Relaxed surfaces of Ca4Al6O13 (I-43m)

Miller indices refer to the conventional cell with roughly a = 8.8 Å. A slab's termination, or an adsorbate's site, needn't be the most stable one. Unless it was free, the lattice is the bulk crystal's, which may come from another functional.

A (110) slab (24 Al, 16 Ca and 52 O atoms), relaxed in r2SCAN with the first 36 atoms held:
92
Lattice="8.7948 0 0 0 12.4377 0 0 0 27.4577" pbc="T T F"
Al 0 1.555 12.174
Al 4.397 4.664 12.174
Al 4.397 7.774 12.174
Al 0 10.883 12.174
O 1.228 2.8 12.301
O 5.626 3.419 12.301
O 5.626 9.019 12.301
O 1.228 9.638 12.301
O 0.791 0 12.356
O 5.188 6.219 12.356
Ca 3.045 0 12.533
Ca 7.442 6.219 12.533
O 7.567 1.682 13.419
O 3.169 4.537 13.419
O 3.169 7.901 13.419
O 7.567 10.756 13.419
Al 2.199 3.109 13.729
Al 6.596 3.109 13.729
Al 2.199 9.328 13.729
Al 6.596 9.328 13.729
O 3.169 1.682 14.038
O 7.567 4.537 14.038
O 7.567 7.901 14.038
O 3.169 10.756 14.038
Ca 7.442 0 14.925
Ca 3.045 6.219 14.925
O 5.188 0 15.101
O 0.791 6.219 15.101
O 5.626 2.8 15.156
O 1.228 3.419 15.156
O 1.228 9.019 15.156
O 5.626 9.638 15.156
Al 4.397 1.555 15.284
Al 0 4.664 15.284
Al 0 7.774 15.284
Al 4.397 10.883 15.284
O 3.443 8.701 7.989
O 4.134 3.436 8.228
Al 5.685 4.155 8.303
Al 2.18 9.748 8.314
O 8.215 0.181 8.39
O 7.01 3.144 8.579
O 5.061 5.843 8.609
O 0.515 9.339 8.601
O 1.957 11.408 8.756
Ca 7.905 7.509 8.898
Ca 2.842 1.152 8.978
Al 8.323 1.837 8.987
O 1.13 2.507 8.985
Al 4.551 7.743 8.985
Al 3.446 4.912 9.072
O 2.051 5.881 9.082
O 6.064 8.574 9.108
Al 0.141 11.194 9.072
Ca 1.02 4.252 10.441
Ca 5.831 10.39 10.489
O 4.297 0.264 10.599
O 3.755 7.885 10.558
O 8.072 10.808 10.561
O 7.892 1.769 10.697
Ca 5.697 1.976 10.669
O 3.579 4.28 10.686
O 8.584 6.387 10.69
Ca 1.572 7.677 10.826
Ca 1.572 1.458 16.631
O 8.584 0.168 16.768
O 7.892 7.988 16.761
Ca 5.697 8.195 16.788
O 3.579 10.499 16.772
O 3.755 1.666 16.9
O 8.072 4.589 16.897
O 4.297 6.483 16.858
Ca 5.831 4.171 16.969
Ca 1.02 10.471 17.016
O 6.064 2.355 18.349
Al 0.141 4.975 18.386
Al 3.446 11.131 18.386
O 2.051 12.1 18.376
Al 4.551 1.524 18.473
Ca 2.842 7.371 18.479
Al 8.323 8.056 18.471
O 1.13 8.725 18.473
Ca 7.905 1.291 18.56
O 1.957 5.189 18.702
O 5.061 12.062 18.849
O 0.515 3.12 18.856
O 7.01 9.363 18.878
Al 2.18 3.529 19.144
O 8.215 6.4 19.068
O 4.134 9.655 19.23
Al 5.685 10.374 19.155
O 3.443 2.483 19.469

A (110) slab (36 Al, 24 Ca and 78 O atoms), relaxed in r2SCAN with the first 58 atoms held:
138
Lattice="8.7948 0 0 0 12.4377 0 0 0 33.6765" pbc="T T F"
O 7.567 1.682 13.419
O 3.169 4.537 13.419
O 3.169 7.901 13.419
O 7.567 10.756 13.419
Al 2.199 3.109 13.729
Al 6.596 3.109 13.729
Al 2.199 9.328 13.729
Al 6.596 9.328 13.729
O 3.169 1.682 14.038
O 7.567 4.537 14.038
O 7.567 7.901 14.038
O 3.169 10.756 14.038
Ca 7.442 0 14.925
Ca 3.045 6.219 14.925
O 5.188 0 15.101
O 0.791 6.219 15.101
O 5.626 2.8 15.156
O 1.228 3.419 15.156
O 1.228 9.019 15.156
O 5.626 9.638 15.156
Al 4.397 1.555 15.284
Al 0 4.664 15.284
Al 0 7.774 15.284
Al 4.397 10.883 15.284
O 0 0 16.838
O 3.607 1.737 16.838
Ca 1.353 1.913 16.838
Ca 5.75 4.306 16.838
O 8.004 4.482 16.838
O 4.397 6.219 16.838
O 8.004 7.956 16.838
Ca 5.75 8.132 16.838
Ca 1.353 10.525 16.838
O 3.607 10.701 16.838
Al 4.397 1.555 18.393
Al 0 4.664 18.393
Al 0 7.774 18.393
Al 4.397 10.883 18.393
O 5.626 2.8 18.52
O 1.228 3.419 18.52
O 1.228 9.019 18.52
O 5.626 9.638 18.52
O 5.188 0 18.575
O 0.791 6.219 18.575
Ca 7.442 0 18.751
Ca 3.045 6.219 18.751
O 3.169 1.682 19.638
O 7.567 4.537 19.638
O 7.567 7.901 19.638
O 3.169 10.756 19.638
Al 2.199 3.109 19.948
Al 6.596 3.109 19.948
Al 2.199 9.328 19.948
Al 6.596 9.328 19.948
O 7.567 1.682 20.257
O 3.169 4.537 20.257
O 3.169 7.901 20.257
O 7.567 10.756 20.257
O 3.106 8.64 8.033
O 3.911 3.474 8.088
O 0.225 9.604 8.23
Al 5.443 4.236 8.334
Al 1.94 9.816 8.265
O 7.914 0.237 8.477
O 6.806 3.25 8.64
O 4.731 5.888 8.666
O 1.797 11.473 8.829
O 0.928 2.542 8.901
Ca 2.684 1.242 8.994
Al 8.112 1.9 8.964
Al 4.313 7.784 9.005
Al 8.752 11.259 8.999
O 5.737 8.765 9.122
Al 3.261 4.756 9.207
Ca 7.744 8.174 9.455
O 1.893 5.625 9.661
Ca 0.366 4.217 10.395
Ca 5.582 10.6 10.465
O 7.97 10.605 10.495
O 4.259 0.263 10.627
O 3.948 3.943 10.597
O 3.597 7.939 10.615
O 7.8 1.969 10.714
Ca 5.544 2.114 10.684
O 8.34 6.495 10.852
Ca 1.589 7.252 11.268
Al 8.746 1.568 12.131
Al 4.408 7.841 12.144
Al 8.758 10.798 12.096
O 0.708 12.405 12.141
Al 4.368 4.61 12.153
O 1.207 2.793 12.286
O 5.718 3.545 12.349
O 5.012 6.224 12.298
O 5.636 9.07 12.275
O 1.201 9.544 12.279
Ca 2.959 0.021 12.503
Ca 7.176 6.204 12.653
Ca 2.779 12.423 21.024
Ca 7.357 6.24 21.173
O 1.32 9.764 21.327
O 0.614 0.005 21.379
O 1.239 2.851 21.402
O 5.598 3.325 21.398
O 5.604 9.011 21.39
Al 0.011 1.622 21.532
O 5.105 6.187 21.536
Al 4.348 7.787 21.545
Al 8.765 10.829 21.523
Al 4.361 4.579 21.581
Ca 5.986 1.033 22.409
O 3.942 0.276 22.824
O 8.656 6.482 23.05
O 3.403 8.188 22.963
Ca 1.147 8.333 22.993
O 7.994 1.72 23.062
O 8.346 10.162 23.08
Ca 1.185 4.382 23.211
O 3.573 4.386 23.181
Ca 4.764 10.436 23.281
O 6.29 11.844 24.015
Ca 3.347 1.956 24.222
Al 7.658 10.975 24.47
O 1.34 2.546 24.555
Al 8.71 1.565 24.671
Al 4.354 5.04 24.677
Ca 7.081 7.461 24.683
Al 3.715 8.119 24.712
O 6.195 5.254 24.848
O 5.326 8.761 24.776
O 2.409 9.469 25.037
O 0.333 12.107 25.011
O 3.516 6.456 25.2
Al 1.046 10.455 25.343
O 4.623 3.385 25.447
Al 6.338 3.597 25.412
O 7.503 2.421 25.644
O 8.308 9.693 25.589
